Relaxed surfaces of BaTiCu2S4 (P2221)

Miller indices refer to the conventional cell with roughly a = 5.5 Å, b = 5.5 Å, c = 12.1 Å. A slab's termination, or an adsorbate's site, needn't be the most stable one. Unless it was free, the lattice is the bulk crystal's, which may come from another functional.

A (001) slab (4 Ba, 8 Cu, 16 S and 4 Ti atoms), relaxed in r2SCAN+rVV10:
32
Lattice="7.6711 0 0 0.0141 7.671 0 0 0 28.5391" pbc="T T F"
Ba 1.051 6.667 8.372
S 3.002 4.881 9.746
S 2.871 1.021 9.791
S 6.892 1.009 9.808
S 6.777 4.871 9.754
Cu 2.945 2.98 11.044
Ti 4.894 4.873 11.002
Cu 6.823 2.976 11.054
Cu 2.978 6.798 11.099
Cu 6.831 6.771 11.121
Ti 1.06 1.069 11.153
S 4.861 3.026 12.318
S 1.024 2.95 12.391
S 4.877 6.691 12.37
S 1.051 6.86 12.444
Ba 6.627 1.002 14.275
Ba 2.842 4.881 14.264
S 0.891 2.817 16.148
S 4.652 2.797 16.095
S 4.828 6.642 16.17
S 0.822 6.652 16.221
Cu 4.71 0.87 17.44
Ti 2.772 2.777 17.387
Cu 4.744 4.688 17.418
Cu 0.857 0.896 17.495
Cu 0.868 4.689 17.486
Ti 6.646 6.621 17.537
S 2.816 0.966 18.748
S 2.835 4.616 18.731
S 6.628 0.843 18.793
S 6.644 4.738 18.785
Ba 4.845 2.797 20.167

A (001) slab (8 Ba, 16 Cu, 32 S and 8 Ti atoms), relaxed in r2SCAN+rVV10 with the first 34 atoms held:
64
Lattice="7.6711 0 0 0.0141 7.671 0 0 0 41.2783" pbc="T T F"
Ba 6.646 1.027 14.27
Ba 2.817 4.863 14.27
S 0.943 2.814 16.154
S 4.657 2.813 16.152
S 0.828 6.648 16.152
S 4.785 6.65 16.154
Cu 0.879 0.877 17.454
Cu 4.706 0.869 17.454
Ti 2.791 2.786 17.454
Cu 0.877 4.704 17.454
Cu 4.722 4.713 17.454
Ti 6.634 6.622 17.454
S 6.65 0.816 18.756
S 2.816 0.937 18.755
S 2.821 4.652 18.756
S 6.659 4.773 18.755
Ba 4.868 2.808 20.639
Ba 1.039 6.644 20.639
S 2.9 1.021 22.523
S 6.857 1.023 22.522
S 3.028 4.858 22.522
S 6.743 4.857 22.523
Ti 1.051 1.049 23.824
Cu 2.964 2.958 23.824
Cu 6.808 2.967 23.824
Ti 4.894 4.885 23.824
Cu 2.979 6.802 23.824
Cu 6.806 6.794 23.824
S 1.026 2.898 25.125
S 4.864 3.02 25.126
S 4.869 6.734 25.125
S 1.036 6.855 25.126
Ba 6.646 1.027 27.009
Ba 2.817 4.863 27.009
Ba 1.047 6.654 8.376
S 2.87 1.02 9.789
S 6.885 1.006 9.802
S 3.001 4.879 9.755
S 6.768 4.868 9.76
Cu 2.945 2.975 11.047
Ti 4.89 4.873 11.014
Ti 1.055 1.066 11.145
Cu 6.811 2.967 11.053
Cu 2.983 6.804 11.105
Cu 6.82 6.774 11.123
S 4.856 3.021 12.326
S 1.016 2.947 12.386
S 4.876 6.692 12.379
S 1.047 6.862 12.438
S 4.65 2.801 28.841
S 0.894 2.825 28.892
S 4.827 6.643 28.899
S 0.827 6.656 28.952
Ti 2.774 2.782 30.134
Cu 0.862 0.896 30.231
Cu 4.704 0.865 30.173
Cu 0.877 4.701 30.225
Cu 4.741 4.699 30.155
Ti 6.646 6.625 30.264
S 6.629 0.843 31.523
S 2.817 0.967 31.489
S 2.838 4.623 31.476
S 6.648 4.748 31.519
Ba 4.857 2.8 32.902
